Relaxed crystal structures

KNbSi2O7 (P4bm), relaxed in r2SCAN:
{"group": "P4bm", "cell": {"a": 8.78, "c": 8.12}, "sites": [["K", "4c", 0.3213, 0.8213, 0.505], ["Nb", "2a", 0, 0, 0.2795], ["Nb", "2a", 0, 0, 0.7759], ["Si", "4c", 0.1235, 0.6235, 0.1961], ["Si", "4c", 0.1237, 0.6237, 0.8024], ["O", "4c", 0.1186, 0.6186, -0.0007], ["O", "2b", 0.5, 0, 0.2686], ["O", "2b", 0.5, 0, 0.73], ["O", "8d", 0.288, 0.5768, 0.2656], ["O", "8d", 0.2886, 0.5762, 0.7334], ["O", "2a", 0, 0, 0.499], ["O", "2a", 0, 0, 0.9952]]}

KTaSi2O7 (P4bm), relaxed in r2SCAN:
{"group": "P4bm", "cell": {"a": 8.79, "c": 7.989}, "sites": [["K", "4c", 0.3211, 0.8211, 0.503], ["Ta", "2a", 0, 0, 0.271], ["Ta", "2a", 0, 0, 0.768], ["Si", "4c", 0.1228, 0.6228, 0.1989], ["Si", "4c", 0.123, 0.623, 0.8002], ["O", "4c", 0.1156, 0.6156, -0.0004], ["O", "2b", 0.5, 0, 0.275], ["O", "2b", 0.5, 0, 0.7242], ["O", "8d", 0.288, 0.5766, 0.2668], ["O", "8d", 0.2887, 0.5762, 0.7328], ["O", "2a", 0, 0, 0.5008], ["O", "2a", 0, 0, 0.9987]]}

AgTaSi2O7 (P4bm), relaxed in r2SCAN:
{"group": "P4bm", "cell": {"a": 8.788, "c": 7.793}, "sites": [["Ag", "4c", 0.3052, 0.8052, 0.505], ["Ta", "2a", 0, 0, 0.2675], ["Ta", "2a", 0, 0, 0.7614], ["Si", "4c", 0.1221, 0.6221, 0.2077], ["Si", "4c", 0.1223, 0.6223, 0.7984], ["O", "4c", 0.1125, 0.6125, 0.0031], ["O", "2b", 0.5, 0, 0.289], ["O", "2b", 0.5, 0, 0.7171], ["O", "8d", 0.2893, 0.5802, 0.2747], ["O", "8d", 0.2899, 0.5802, 0.7319], ["O", "2a", 0, 0, 0.5056], ["O", "2a", 0, 0, 1.004]]}

BaTiSi2O7 (P4/mbm), relaxed in r2SCAN:
{"group": "P4/mbm", "cell": {"a": 8.82, "c": 7.758}, "sites": [["Ba", "4h", 0.3162, 0.8162, 0.5], ["Ti", "4e", 0, 0, 0.2495], ["Si", "8k", 0.1233, 0.6233, 0.2032], ["O", "4g", 0.1122, 0.6122, 0], ["O", "4f", 0, 0.5, 0.2842], ["O", "16l", 0.2854, 0.5737, 0.277], ["O", "2b", 0, 0, 0.5], ["O", "2a", 0, 0, 0]]}

KAgTa2Si4O14 (Cmm2), relaxed in r2SCAN:
{"group": "Cmm2", "cell": {"a": 12.481, "b": 12.379, "c": 7.883}, "sites": [["K", "4d", 0.3201, 0, 0.5021], ["Ag", "4e", 0, 0.193, 0.5036], ["Ta", "4c", 0.25, 0.25, 0.2681], ["Ta", "4c", 0.25, 0.25, 0.7634], ["Si", "4d", 0.1212, 0, 0.2012], ["Si", "4d", 0.1214, 0, 0.7971], ["Si", "4e", 0, 0.3762, 0.2024], ["Si", "4e", 0, 0.376, 0.7979], ["O", "4d", 0.1106, 0, 0.9991], ["O", "4e", 0, 0.3824, 1.0001], ["O", "2a", 0, 0, 0.2835], ["O", "2a", 0, 0, 0.7145], ["O", "2b", 0, 0.5, 0.2773], ["O", "2b", 0, 0.5, 0.723], ["O", "8f", 0.1833, 0.1055, 0.2658], ["O", "8f", 0.1833, 0.1059, 0.7329], ["O", "8f", 0.1049, 0.3164, 0.2726], ["O", "8f", 0.1053, 0.316, 0.7282], ["O", "4c", 0.25, 0.25, 0.5021], ["O", "4c", 0.25, 0.25, 0.9999]]}

KAgTa2Si4O14 (Pc), relaxed in r2SCAN:
{"group": "Pc", "cell": {"a": 7.855, "b": 8.787, "c": 8.767, "beta": 89.96}, "sites": [["K", "2a", 0.5026, 0.0778, 0.8182], ["Ag", "2a", 0.5025, 0.4192, 0.2005], ["Ta", "2a", 0.267, 0.2448, 0.5014], ["Ta", "2a", 0.7629, 0.2452, 0.5008], ["Si", "2a", 0.2013, 0.8631, 0.6239], ["Si", "2a", 0.7982, 0.8631, 0.6248], ["Si", "2a", 0.2017, 0.6175, 0.3789], ["Si", "2a", 0.797, 0.6172, 0.3795], ["O", "2a", 0.9997, 0.8402, 0.6271], ["O", "2a", 0.9994, 0.6119, 0.4007], ["O", "2a", 0.2814, 0.739, 0.5029], ["O", "2a", 0.7176, 0.7386, 0.5042], ["O", "2a", 0.2524, 0.0313, 0.5704], ["O", "2a", 0.2819, 0.1706, 0.288], ["O", "2a", 0.2844, 0.454, 0.4131], ["O", "2a", 0.2531, 0.3259, 0.7111], ["O", "2a", 0.7465, 0.0314, 0.5712], ["O", "2a", 0.7189, 0.1709, 0.2897], ["O", "2a", 0.7159, 0.453, 0.4146], ["O", "2a", 0.7445, 0.3259, 0.7118], ["O", "2a", 0.5014, 0.2349, 0.5189], ["O", "2a", -0.0002, 0.2525, 0.4902]]}

KNaTa2Si4O14 (Pc), relaxed in r2SCAN:
{"group": "Pc", "cell": {"a": 7.871, "b": 8.784, "c": 8.761, "beta": 89.99}, "sites": [["K", "2a", 0.5024, 0.0784, 0.8185], ["Na", "2a", 0.5038, 0.3832, 0.2218], ["Ta", "2a", 0.2661, 0.2459, 0.5024], ["Ta", "2a", 0.7633, 0.2464, 0.5012], ["Si", "2a", 0.201, 0.8638, 0.6241], ["Si", "2a", 0.7983, 0.864, 0.6247], ["Si", "2a", 0.2012, 0.6178, 0.3793], ["Si", "2a", 0.7975, 0.6178, 0.3796], ["O", "2a", 0.9997, 0.8428, 0.6292], ["O", "2a", 0.9994, 0.614, 0.4008], ["O", "2a", 0.2807, 0.7391, 0.5036], ["O", "2a", 0.7183, 0.7388, 0.5046], ["O", "2a", 0.2532, 0.0316, 0.5701], ["O", "2a", 0.2846, 0.1722, 0.2868], ["O", "2a", 0.2821, 0.4538, 0.4126], ["O", "2a", 0.2526, 0.3246, 0.7117], ["O", "2a", 0.7453, 0.0318, 0.5705], ["O", "2a", 0.7162, 0.1724, 0.2882], ["O", "2a", 0.7181, 0.453, 0.4136], ["O", "2a", 0.7453, 0.3244, 0.7119], ["O", "2a", 0.501, 0.2373, 0.5153], ["O", "2a", 0.9996, 0.2514, 0.4887]]}

KAgTa2Si4O14 (Pc), relaxed in HSEsol:
{"group": "Pc", "cell": {"a": 7.819, "b": 8.75, "c": 8.726, "beta": 89.97}, "sites": [["K", "2a", 0.5025, 0.0774, 0.818], ["Ag", "2a", 0.5021, 0.3995, 0.2144], ["Ta", "2a", 0.2661, 0.245, 0.5026], ["Ta", "2a", 0.763, 0.2452, 0.5018], ["Si", "2a", 0.2014, 0.8638, 0.6237], ["Si", "2a", 0.7977, 0.8638, 0.6243], ["Si", "2a", 0.2015, 0.6182, 0.3792], ["Si", "2a", 0.797, 0.6178, 0.3794], ["O", "2a", 0.9995, 0.8427, 0.6254], ["O", "2a", 0.9993, 0.6144, 0.4017], ["O", "2a", 0.282, 0.7392, 0.5033], ["O", "2a", 0.7167, 0.7387, 0.5042], ["O", "2a", 0.2544, 0.0317, 0.5704], ["O", "2a", 0.2809, 0.1705, 0.2885], ["O", "2a", 0.2812, 0.4532, 0.4126], ["O", "2a", 0.2522, 0.3244, 0.7114], ["O", "2a", 0.7442, 0.0318, 0.5706], ["O", "2a", 0.7193, 0.1707, 0.2897], ["O", "2a", 0.7188, 0.4521, 0.4133], ["O", "2a", 0.7455, 0.3242, 0.7116], ["O", "2a", 0.5013, 0.2366, 0.5173], ["O", "2a", 0.9999, 0.2506, 0.4911]]}

NaTaSi2O7 (Pc), relaxed in r2SCAN:
{"group": "Pc", "cell": {"a": 7.79, "b": 8.783, "c": 8.744, "beta": 90.06}, "sites": [["Na", "2a", 0.5024, 0.026, 0.815], ["Na", "2a", 0.5007, 0.3823, 0.1673], ["Ta", "2a", 0.2608, 0.2482, 0.4537], ["Ta", "2a", 0.7586, 0.2486, 0.4513], ["Si", "2a", 0.2033, 0.8662, 0.5748], ["Si", "2a", 0.795, 0.8665, 0.5741], ["Si", "2a", 0.2014, 0.6192, 0.3318], ["Si", "2a", 0.7966, 0.6192, 0.331], ["O", "2a", 0.999, 0.8472, 0.581], ["O", "2a", 0.999, 0.6134, 0.3623], ["O", "2a", 0.2844, 0.7425, 0.4527], ["O", "2a", 0.7136, 0.7428, 0.4517], ["O", "2a", 0.2577, 0.0325, 0.5179], ["O", "2a", 0.2902, 0.1691, 0.2371], ["O", "2a", 0.2845, 0.4551, 0.3622], ["O", "2a", 0.2428, 0.3264, 0.6606], ["O", "2a", 0.7401, 0.033, 0.5171], ["O", "2a", 0.7089, 0.1694, 0.2369], ["O", "2a", 0.7145, 0.4544, 0.3618], ["O", "2a", 0.7553, 0.3265, 0.6596], ["O", "2a", 0.5006, 0.2401, 0.4659], ["O", "2a", 0.9998, 0.2498, 0.4307]]}

KNa3Ta4Si8O28 (P1), relaxed in r2SCAN:
{"group": "P1", "cell": {"a": 7.829, "b": 8.778, "c": 8.759, "alpha": 90.02, "beta": 90.03, "gamma": 90.01}, "sites": [["K", "1a", 0.5016, 0.0742, 0.8236], ["Na", "1a", 0.503, 0.9694, 0.3611], ["Na", "1a", 0.5022, 0.3886, 0.2149], ["Na", "1a", 0.502, 0.6198, 0.7218], ["Ta", "1a", 0.263, 0.2482, 0.5042], ["Ta", "1a", 0.2641, 0.7542, 0.0002], ["Ta", "1a", 0.7604, 0.248, 0.5025], ["Ta", "1a", 0.761, 0.753, -0.0016], ["Si", "1a", 0.2024, 0.8655, 0.6186], ["Si", "1a", 0.2015, 0.135, 0.1282], ["Si", "1a", 0.7956, 0.8658, 0.6184], ["Si", "1a", 0.7976, 0.1347, 0.1281], ["Si", "1a", 0.2017, 0.6197, 0.3752], ["Si", "1a", 0.2014, 0.3815, 0.8831], ["Si", "1a", 0.7957, 0.6196, 0.3748], ["Si", "1a", 0.7974, 0.3814, 0.8827], ["O", "1a", 0.9989, 0.8538, 0.6156], ["O", "1a", 0.9995, 0.161, 0.1395], ["O", "1a", 0.9987, 0.6201, 0.3967], ["O", "1a", 0.9994, 0.3884, 0.9094], ["O", "1a", 0.2836, 0.7428, 0.4964], ["O", "1a", 0.2815, 0.261, 0.0082], ["O", "1a", 0.7139, 0.7432, 0.4959], ["O", "1a", 0.7173, 0.261, 0.0083], ["O", "1a", 0.266, 0.0315, 0.5684], ["O", "1a", 0.2469, 0.9674, 0.0685], ["O", "1a", 0.292, 0.1665, 0.2896], ["O", "1a", 0.279, 0.825, 0.7827], ["O", "1a", 0.2773, 0.454, 0.4132], ["O", "1a", 0.2866, 0.5448, 0.9103], ["O", "1a", 0.2458, 0.32, 0.7147], ["O", "1a", 0.2553, 0.6692, 0.206], ["O", "1a", 0.7318, 0.032, 0.5679], ["O", "1a", 0.7511, 0.9671, 0.0686], ["O", "1a", 0.7085, 0.1671, 0.2903], ["O", "1a", 0.7196, 0.8249, 0.783], ["O", "1a", 0.7211, 0.4534, 0.4139], ["O", "1a", 0.7135, 0.5455, 0.9101], ["O", "1a", 0.7524, 0.3195, 0.7143], ["O", "1a", 0.7421, 0.6686, 0.2052], ["O", "1a", 0.5007, 0.2454, 0.5186], ["O", "1a", 0.5009, 0.7672, 0.0069], ["O", "1a", 0.9997, 0.2458, 0.487], ["O", "1a", 0.9996, 0.7447, 0.9852]]}

KNa3Ta4Si8O28 (P1), relaxed in r2SCAN:
{"group": "P1", "cell": {"a": 7.664, "b": 8.023, "c": 9.844, "alpha": 89.98, "beta": 111.63, "gamma": 89.84}, "sites": [["K", "1a", 0.2881, 0.4764, 0.3061], ["Na", "1a", 0.718, 0.9718, 0.2128], ["Na", "1a", 0.7227, 0.5346, 0.7191], ["Na", "1a", 0.2798, 0.0255, 0.7851], ["Ta", "1a", 0.2609, 0.0111, 0.2428], ["Ta", "1a", 0.7375, 0.5102, 0.2511], ["Ta", "1a", 0.733, 0.9883, 0.7508], ["Ta", "1a", 0.2615, 0.488, 0.7434], ["Si", "1a", 0.0614, 0.2427, 0.4521], ["Si", "1a", 0.9364, 0.7476, 0.0451], ["Si", "1a", 0.9317, 0.7503, 0.546], ["Si", "1a", 0.0616, 0.25, 0.9461], ["Si", "1a", 0.679, 0.2025, 0.4535], ["Si", "1a", 0.3206, 0.7063, 0.038], ["Si", "1a", 0.3159, 0.7977, 0.5435], ["Si", "1a", 0.6795, 0.296, 0.9528], ["O", "1a", 0.1808, 0.1366, 0.3774], ["O", "1a", 0.8255, 0.6319, 0.1197], ["O", "1a", 0.8083, 0.858, 0.6164], ["O", "1a", 0.1842, 0.362, 0.8783], ["O", "1a", 0.9868, 0.4129, 0.36], ["O", "1a", 0.0049, 0.9164, 0.141], ["O", "1a", 0.0036, 0.5806, 0.6413], ["O", "1a", 0.9913, 0.0811, 0.85], ["O", "1a", 0.1945, 0.2862, 0.6184], ["O", "1a", 0.8006, 0.7894, 0.879], ["O", "1a", 0.8043, 0.7107, 0.3775], ["O", "1a", 0.1892, 0.2054, 0.113], ["O", "1a", 0.6494, 0.3936, 0.3948], ["O", "1a", 0.3551, 0.8959, 0.1006], ["O", "1a", 0.3509, 0.6051, 0.5997], ["O", "1a", 0.6443, 0.105, 0.894], ["O", "1a", 0.6837, 0.1868, 0.6182], ["O", "1a", 0.3112, 0.6908, 0.8718], ["O", "1a", 0.3096, 0.8148, 0.3784], ["O", "1a", 0.6899, 0.3103, 0.119], ["O", "1a", 0.5191, 0.087, 0.3392], ["O", "1a", 0.482, 0.5882, 0.1486], ["O", "1a", 0.4733, 0.9157, 0.6568], ["O", "1a", 0.5212, 0.4157, 0.8405], ["O", "1a", 0.8764, 0.1355, 0.4426], ["O", "1a", 0.1219, 0.6457, 0.0477], ["O", "1a", 0.1182, 0.8576, 0.5577], ["O", "1a", 0.8756, 0.3571, 0.9364]]}

KNa3Ta4Si8O28 (P1), relaxed in r2SCAN:
{"group": "P1", "cell": {"a": 7.868, "b": 10.209, "c": 8.259, "alpha": 93.59, "beta": 106.41, "gamma": 90.25}, "sites": [["K", "1a", 0.2181, 0.2948, 0.0793], ["Na", "1a", 0.8414, 0.872, 0.4101], ["Na", "1a", 0.9508, 0.6315, 0.9383], ["Na", "1a", 0.1402, 0.1181, 0.5789], ["Ta", "1a", 0.2801, 0.589, 0.7332], ["Ta", "1a", 0.7747, 0.0877, 0.7339], ["Ta", "1a", 0.7227, 0.4074, 0.2664], ["Ta", "1a", 0.222, 0.9072, 0.2681], ["Si", "1a", 0.3888, 0.6272, 0.1736], ["Si", "1a", 0.5722, 0.1091, 0.3029], ["Si", "1a", 0.6109, 0.371, 0.8282], ["Si", "1a", 0.4231, 0.8884, 0.697], ["Si", "1a", 0.0774, 0.6054, 0.3095], ["Si", "1a", 0.8743, 0.117, 0.169], ["Si", "1a", 0.9212, 0.3892, 0.6945], ["Si", "1a", 0.1193, 0.8771, 0.8297], ["O", "1a", 0.0627, 0.7644, 0.3095], ["O", "1a", 0.8979, 0.2658, 0.2516], ["O", "1a", 0.9421, 0.2312, 0.7], ["O", "1a", 0.0948, 0.7274, 0.75], ["O", "1a", 0.3817, 0.626, -0.0222], ["O", "1a", 0.6776, 0.0575, 0.4853], ["O", "1a", 0.6115, 0.37, 1.0221], ["O", "1a", 0.32, 0.9425, 0.5145], ["O", "1a", 0.5478, 0.5394, 0.2744], ["O", "1a", 0.3711, 0.0502, 0.2353], ["O", "1a", 0.4453, 0.4528, 0.7257], ["O", "1a", 0.622, 0.9491, 0.763], ["O", "1a", 0.1644, 0.5565, 0.4937], ["O", "1a", 0.889, 0.1135, 0.9776], ["O", "1a", 0.834, 0.4322, 0.5062], ["O", "1a", 0.1095, 0.8774, 0.0232], ["O", "1a", 0.8848, 0.5393, 0.2185], ["O", "1a", 0.029, 1.0298, 0.2874], ["O", "1a", 0.1094, 0.4622, 0.7848], ["O", "1a", 0.9662, -0.0352, 0.7109], ["O", "1a", 0.198, 0.562, 0.1811], ["O", "1a", 0.6856, 0.0524, 0.1754], ["O", "1a", 0.7956, 0.4396, 0.8149], ["O", "1a", 0.3077, 0.9429, 0.8237], ["O", "1a", 0.399, 0.7754, 0.2607], ["O", "1a", 0.5633, 0.2667, 0.3021], ["O", "1a", 0.6035, 0.2227, 0.742], ["O", "1a", 0.4245, 0.7306, 0.6901]]}

KAgTa2Si4O14 (P21), relaxed in r2SCAN:
{"group": "P2_1", "cell": {"a": 7.72, "b": 8.076, "c": 9.832, "beta": 111.58}, "sites": [["K", "2a", 0.2909, 0.4757, 0.0622], ["Ag", "2a", 0.7249, 0.5223, 0.4487], ["Ta", "2a", 0.2608, 0.0112, 0.9957], ["Ta", "2a", 0.7348, 0.9867, 0.5037], ["Si", "2a", 0.0578, 0.2417, 0.2037], ["Si", "2a", 0.9353, 0.7509, 0.301], ["Si", "2a", 0.6779, 0.2044, 0.2082], ["Si", "2a", 0.3181, 0.7989, 0.2975], ["O", "2a", 0.1703, 0.1323, 0.1266], ["O", "2a", 0.8129, 0.8623, 0.3689], ["O", "2a", 0.9841, 0.4095, 0.1094], ["O", "2a", 0.0081, 0.5835, 0.3985], ["O", "2a", 0.1945, 0.2906, 0.3677], ["O", "2a", 0.8091, 0.7048, 0.1345], ["O", "2a", 0.6513, 0.3944, 0.149], ["O", "2a", 0.3484, 0.6066, 0.3512], ["O", "2a", 0.6818, 0.1866, 0.3731], ["O", "2a", 0.3142, 0.8174, 0.1332], ["O", "2a", 0.5138, 0.0931, 0.0948], ["O", "2a", 0.4762, 0.9146, 0.4125], ["O", "2a", 0.8753, 0.1388, 0.2014], ["O", "2a", 0.1196, 0.8569, 0.3088]]}

KAgTa2Si4O14 (P21), relaxed in r2SCAN:
{"group": "P2_1", "cell": {"a": 8.787, "b": 8.767, "c": 7.854, "beta": 90.09}, "sites": [["K", "2a", 0.0777, 0.8184, 0.5005], ["Ag", "2a", 0.4186, 0.201, 0.5025], ["Ta", "2a", 0.2454, 0.5018, 0.2675], ["Ta", "2a", 0.2446, 0.5008, 0.7636], ["Si", "2a", 0.8636, 0.6249, 0.2014], ["Si", "2a", 0.8628, 0.624, 0.7983], ["Si", "2a", 0.6184, 0.3791, 0.2028], ["Si", "2a", 0.6165, 0.3795, 0.7981], ["O", "2a", 0.8405, 0.6271, -0.0002], ["O", "2a", 0.6121, 0.4007, 0.0005], ["O", "2a", 0.7394, 0.5043, 0.2821], ["O", "2a", 0.7382, 0.5033, 0.7182], ["O", "2a", 0.0319, 0.5717, 0.253], ["O", "2a", 0.171, 0.2884, 0.2821], ["O", "2a", 0.4548, 0.413, 0.2856], ["O", "2a", 0.328, 0.7116, 0.2545], ["O", "2a", 0.0308, 0.5702, 0.7465], ["O", "2a", 0.1707, 0.2896, 0.7192], ["O", "2a", 0.4522, 0.415, 0.7172], ["O", "2a", 0.3237, 0.7118, 0.7455], ["O", "2a", 0.2351, 0.5189, 0.5018], ["O", "2a", 0.2523, 0.4905, 1.0008]]}
